Relaxed structures from a DFT study of one Bi atom on free-standing graphene with a four-atom hole (one C and its three neighbours)

They can include metastable forms and reference structures, such as a clean host or a free molecule. Learned potentials proposed many of the starting structures, and made any amorphous part.

A slab (BiC68, net moment 1 μB), relaxed in r2SCAN+rVV10:
69
Lattice="14.7285 0 0 -7.3642 12.7552 0 0 0 14" pbc="T T F"
C 2.14 1.235 5.89
C 12.617 1.202 5.937
C 4.818 1.39 5.919
C 7.367 1.412 5.933
C 9.919 1.388 5.934
C 3.521 2.033 5.893
C 11.223 2.019 5.938
C -0.907 2.091 5.934
C 6.093 2.108 5.92
C 8.635 2.108 5.932
C 3.613 3.477 5.923
C 6.116 3.531 5.916
C 8.609 3.53 5.932
C 11.118 3.465 5.945
C 4.871 4.223 5.922
C 9.852 4.22 5.941
C 7.361 4.251 5.926
C 4.906 5.674 5.935
C 7.361 5.692 5.932
C 9.818 5.669 5.948
C 3.679 6.382 5.947
C 6.142 6.425 5.934
C 8.579 6.424 5.942
C 3.695 7.815 5.944
C 6.161 7.897 5.936
C 8.559 7.897 5.947
C 4.924 8.568 5.937
C 7.359 8.712 5.94
C 2.447 9.916 5.944
C 4.916 9.998 5.935
C 7.349 10.327 5.938
C 1.225 10.632 5.95
C 3.654 10.614 5.937
C -6.006 10.929 5.936
C 5.996 10.95 5.935
C 1.251 12.048 5.942
C 3.752 12.014 5.936
C 5.117 12.473 5.936
C 2.517 12.737 5.936
C 0.002 12.752 5.944
C 0.844 2.078 6.043
C -1.171 3.497 5.963
C 1.159 3.524 6.03
C -2.414 4.207 5.959
C 2.404 4.211 5.978
C 0 4.286 5.994
C -2.447 5.648 5.965
C -0.001 5.686 5.98
C 2.443 5.653 5.968
C -3.682 6.379 5.96
C -1.232 6.379 5.971
C 1.229 6.38 5.976
C -3.697 7.812 5.966
C -1.231 7.793 5.97
C 1.231 7.797 5.965
C -2.456 8.499 5.971
C 0 8.504 5.967
C 2.455 8.501 5.951
C -4.929 8.563 5.962
C -2.441 9.91 5.979
C 0.003 9.923 5.963
C -4.921 9.993 5.966
C -3.652 10.612 5.993
C -1.225 10.63 5.973
C -3.733 11.997 6.023
C -1.247 12.045 5.964
C -5.143 12.446 6.035
C -2.516 12.732 5.971
Bi 1.396 0.813 8.11

A slab (BiC68, net moment 1 μB), relaxed in r2SCAN+rVV10:
69
Lattice="14.7285 0 0 -7.3642 12.7552 0 0 0 14" pbc="T T F"
C 2.139 1.187 5.821
C 12.586 1.19 5.821
C 4.811 1.389 5.821
C 7.362 1.415 5.823
C 9.914 1.389 5.822
C 3.508 2.015 5.825
C 11.217 2.016 5.826
C 6.093 2.11 5.823
C 8.631 2.11 5.824
C -1.168 3.518 5.813
C 1.163 3.519 5.818
C 3.609 3.468 5.824
C 6.116 3.53 5.821
C 8.609 3.53 5.822
C 11.115 3.469 5.823
C -2.411 4.212 5.807
C 2.406 4.212 5.81
C 4.867 4.218 5.818
C 9.857 4.218 5.818
C -0.002 4.289 5.773
C 7.362 4.251 5.818
C -2.448 5.654 5.788
C -0.002 5.692 5.766
C 2.443 5.653 5.788
C 4.904 5.672 5.806
C 7.362 5.693 5.811
C 9.82 5.672 5.807
C -3.683 6.382 5.794
C -1.232 6.383 5.775
C 1.228 6.382 5.775
C 3.679 6.382 5.793
C 6.143 6.424 5.806
C 8.582 6.424 5.807
C -3.699 7.817 5.792
C -1.232 7.799 5.783
C 1.229 7.799 5.782
C 3.695 7.817 5.79
C 6.163 7.899 5.8
C 8.562 7.899 5.802
C -2.459 8.503 5.791
C -0.001 8.507 5.786
C 2.456 8.503 5.789
C -4.929 8.568 5.798
C 4.926 8.568 5.796
C 7.362 8.713 5.802
C -2.447 9.918 5.799
C -0.001 9.928 5.799
C 2.445 9.918 5.798
C -4.921 10.002 5.801
C 4.918 10.002 5.799
C 7.362 10.334 5.803
C -3.653 10.616 5.802
C -1.225 10.634 5.804
C 1.223 10.634 5.804
C 3.651 10.616 5.8
C -6.001 10.947 5.805
C 5.999 10.945 5.804
C -3.739 12.013 5.806
C -1.247 12.048 5.812
C 1.244 12.049 5.813
C 3.737 12.014 5.806
C -5.104 12.485 5.808
C 5.099 12.486 5.808
C -2.514 12.737 5.814
C 2.51 12.737 5.815
C -0.001 12.753 5.816
C -0.888 2.083 5.9
C 0.88 2.082 5.912
Bi 0.027 1.785 8.234

A slab (BiC68), relaxed in r2SCAN+rVV10:
69
Lattice="14.7285 0 0 -7.3642 12.7552 0 0 0 14" pbc="T T F"
C 4.833 0.006 5.733
C 7.347 0.018 5.732
C 9.867 0 5.736
C 4.788 1.412 5.747
C 7.347 1.434 5.744
C 9.908 1.409 5.746
C 6.073 2.13 5.749
C 8.621 2.131 5.749
C -0.02 5.694 5.748
C 2.424 5.668 5.746
C 4.885 5.689 5.75
C -1.25 6.395 5.747
C 1.211 6.396 5.742
C 3.657 6.396 5.744
C -1.247 7.809 5.739
C 1.209 7.808 5.732
C 3.668 7.828 5.735
C 6.138 7.916 5.747
C -2.474 8.52 5.742
C -0.021 8.52 5.729
C 2.434 8.516 5.727
C 4.898 8.584 5.734
C -2.459 9.93 5.725
C -0.018 9.941 5.722
C 2.423 9.933 5.723
C 4.88 10.006 5.726
C -3.674 10.631 5.734
C -1.244 10.65 5.719
C 3.63 10.628 5.724
C 1.205 10.652 5.723
C 5.969 10.967 5.735
C -3.766 12.035 5.729
C 3.738 12.031 5.733
C -1.266 12.069 5.725
C 1.234 12.067 5.728
C 5.107 12.485 5.741
C 12.626 1.22 5.75
C 2.083 1.256 5.757
C 3.479 2.045 5.755
C 11.214 2.038 5.752
C -0.889 2.099 5.757
C 0.86 2.106 5.756
C -1.18 3.511 5.757
C 1.145 3.521 5.755
C 3.588 3.489 5.753
C 11.105 3.483 5.758
C 6.099 3.554 5.754
C 8.594 3.551 5.757
C -2.424 4.222 5.757
C 2.388 4.224 5.752
C 4.854 4.242 5.753
C 9.838 4.242 5.761
C -0.019 4.302 5.754
C 7.345 4.275 5.757
C -2.463 5.663 5.754
C 7.343 5.714 5.759
C 9.804 5.692 5.765
C 6.123 6.445 5.753
C 11.031 6.397 5.759
C 8.562 6.454 5.768
C -3.712 7.831 5.76
C 8.54 7.919 5.778
C -4.942 8.588 5.786
C 7.331 8.738 5.759
C -4.915 10.012 5.804
C 7.293 10.336 5.752
C -5.124 12.511 5.757
C -6.019 11.003 5.905
Bi -6.138 11.443 8.281

A slab (BiC68), relaxed in r2SCAN+rVV10:
69
Lattice="14.7285 0 0 -7.3642 12.7552 0 0 0 14" pbc="T T F"
C 4.914 1.392 6.088
C 7.362 1.412 6.062
C 9.812 1.391 6.097
C 6.136 2.124 6.068
C 8.585 2.125 6.073
C 6.14 3.552 6.096
C 8.586 3.553 6.103
C 7.362 4.282 6.107
C -1.222 12.022 6.109
C 1.22 12.024 6.109
C -2.453 12.73 6.122
C -0.002 12.741 6.08
C 2.446 12.732 6.125
C 3.669 2.043 6.157
C 11.053 2.046 6.177
C 3.679 3.494 6.21
C 11.045 3.496 6.227
C 4.905 4.248 6.157
C 9.818 4.249 6.168
C 4.924 5.697 6.188
C 7.363 5.726 6.151
C 9.803 5.696 6.198
C 3.69 6.383 6.234
C 11.035 6.384 6.245
C 6.149 6.456 6.177
C 8.575 6.457 6.181
C -3.696 7.816 6.24
C 3.693 7.814 6.231
C 6.165 7.927 6.203
C 8.564 7.928 6.207
C -2.446 8.471 6.237
C 2.444 8.47 6.23
C -4.921 8.582 6.226
C 4.918 8.58 6.219
C 7.363 8.742 6.21
C -2.426 9.887 6.19
C 0 9.887 6.184
C 2.428 9.887 6.186
C -4.898 10.016 6.226
C 4.899 10.013 6.223
C 7.364 10.356 6.232
C -3.62 10.598 6.192
C -1.211 10.603 6.158
C 1.209 10.603 6.156
C 3.62 10.598 6.188
C 5.986 10.946 6.243
C -5.979 10.965 6.237
C -3.669 11.999 6.184
C 3.665 12.002 6.186
C 2.433 1.262 6.328
C 2.458 4.208 6.322
C 12.266 4.207 6.338
C -2.466 5.639 6.306
C 2.465 5.639 6.294
C -1.228 6.324 6.347
C 1.225 6.325 6.34
C -1.223 7.747 6.278
C 1.224 7.748 6.273
C -0.001 8.46 6.251
C -4.971 12.527 6.252
C 4.954 12.539 6.269
C 12.289 1.268 6.354
C -0.001 5.596 6.422
C 1.253 3.468 6.545
C -1.253 3.465 6.558
C 0 4.172 6.565
C 1.35 2.054 6.739
C 13.379 2.054 6.754
Bi 0.014 0.858 7.938

A slab (BiC68), relaxed in r2SCAN+rVV10:
69
Lattice="14.7285 0 0 -7.3642 12.7552 0 0 0 14" pbc="T T F"
C 2.146 1.164 5.743
C 12.614 1.192 5.743
C 4.818 1.372 5.732
C 7.372 1.401 5.733
C 9.926 1.375 5.736
C 3.511 1.994 5.746
C 11.228 2.003 5.736
C -0.905 2.072 5.741
C 6.098 2.093 5.732
C 8.639 2.095 5.731
C -1.164 3.486 5.723
C 6.122 3.515 5.737
C 8.614 3.518 5.728
C 11.123 3.455 5.728
C -2.41 4.194 5.723
C 7.366 4.237 5.732
C 9.858 4.207 5.726
C 0.006 4.268 5.74
C -2.442 5.637 5.725
C 0.006 5.671 5.742
C 7.368 5.682 5.736
C 9.826 5.658 5.725
C -3.676 6.366 5.725
C -1.225 6.364 5.733
C 6.148 6.413 5.747
C 8.586 6.414 5.73
C -3.69 7.804 5.728
C -1.222 7.78 5.742
C 6.172 7.889 5.75
C 8.567 7.89 5.732
C -2.45 8.485 5.736
C -4.921 8.558 5.729
C 7.37 8.704 5.74
C -2.436 9.901 5.735
C -4.909 9.99 5.729
C 7.37 10.343 5.741
C -3.642 10.597 5.726
C -1.215 10.617 5.743
C -5.987 10.951 5.732
C -3.729 11.994 5.723
C -1.236 12.031 5.737
C -5.101 12.456 5.727
C 5.121 12.458 5.749
C -2.506 12.718 5.729
C 0.01 12.736 5.74
C 2.524 12.723 5.748
C 1.166 3.505 5.806
C 3.613 3.451 5.768
C 2.411 4.194 5.788
C 4.871 4.202 5.754
C 2.451 5.637 5.772
C 4.91 5.658 5.758
C 1.234 6.364 5.763
C 3.686 6.366 5.766
C 1.237 7.782 5.764
C 3.702 7.804 5.767
C 0.008 8.488 5.755
C 2.464 8.487 5.769
C 4.933 8.559 5.761
C 0.01 9.912 5.755
C 2.455 9.903 5.767
C 4.925 9.99 5.762
C 1.232 10.618 5.76
C 3.661 10.599 5.765
C 6.002 10.954 5.752
C 1.258 12.034 5.75
C 3.757 12.001 5.756
C 0.864 2.052 5.901
Bi 0.58 1.73 8.277
